Orthorhombic CuZnInSb2 from first principles

CuZnInSb2 was built from CuPbAlAs2 (Pmmm; itself a randomly generated crystal) by replacing Pb by Zn, then replacing As by Sb, then replacing Al by In.

Method
Our DFT code relaxed the cell in PBE, with our DFT code's soft PAW datasets, plane waves to 420 eV, Gaussian smearing of 0.1 eV.

Computing times, on virtual CPUs of a shared Intel Xeon (Granite Rapids) server
Method | k-points | One run
PBE (our DFT code) | 9×11×4 | 59 s on 1 CPU
r2SCAN (our DFT code) | 9×11×4 | 95 s on 1 CPU
One run is the wall time to compute the 5-atom cell from scratch, at fixed geometry with those k-points, plus any analysis of its bands, orbitals and charges, which differs between methods.

A machine-learned potential finds that this structure, once disturbed, distorts and gains at least 123 meV per atom. Relaxed with PBE (VASP) in place of PBE (our DFT code), this cell has proportions that differ by 4%, so its geometry is uncertain. The density of states is a broadened average over interpolated bands, and can be 20% or more from the value at the Fermi level itself. In a related crystal, the density of states at E_F still moved on a denser k-mesh.

Structure
The crystal is orthorhombic (Pmmm). Its primitive cell in extended XYZ format, in Å:
5
Lattice="3.9466 0 0 0 3.138 0 0 0 9.5514" pbc="T T T"
In 1.973 1.569 0
Cu 1.973 1.569 4.776
Sb 0 1.569 2.419
Sb 0 1.569 7.132
Zn 0 0 4.776

Properties
Property | PBE
Formation energy (eV/atom) | 0.181
Volume per atom (Å³) | 23.66
Density of states at E_F (states/eV per atom) | 0.46

It has no band gap in PBE. The machine-learned potential PET-MAD-S 1.6 has no result, as it relaxes the crystal to another structure.

Stability
In PBE it is unstable against its elements.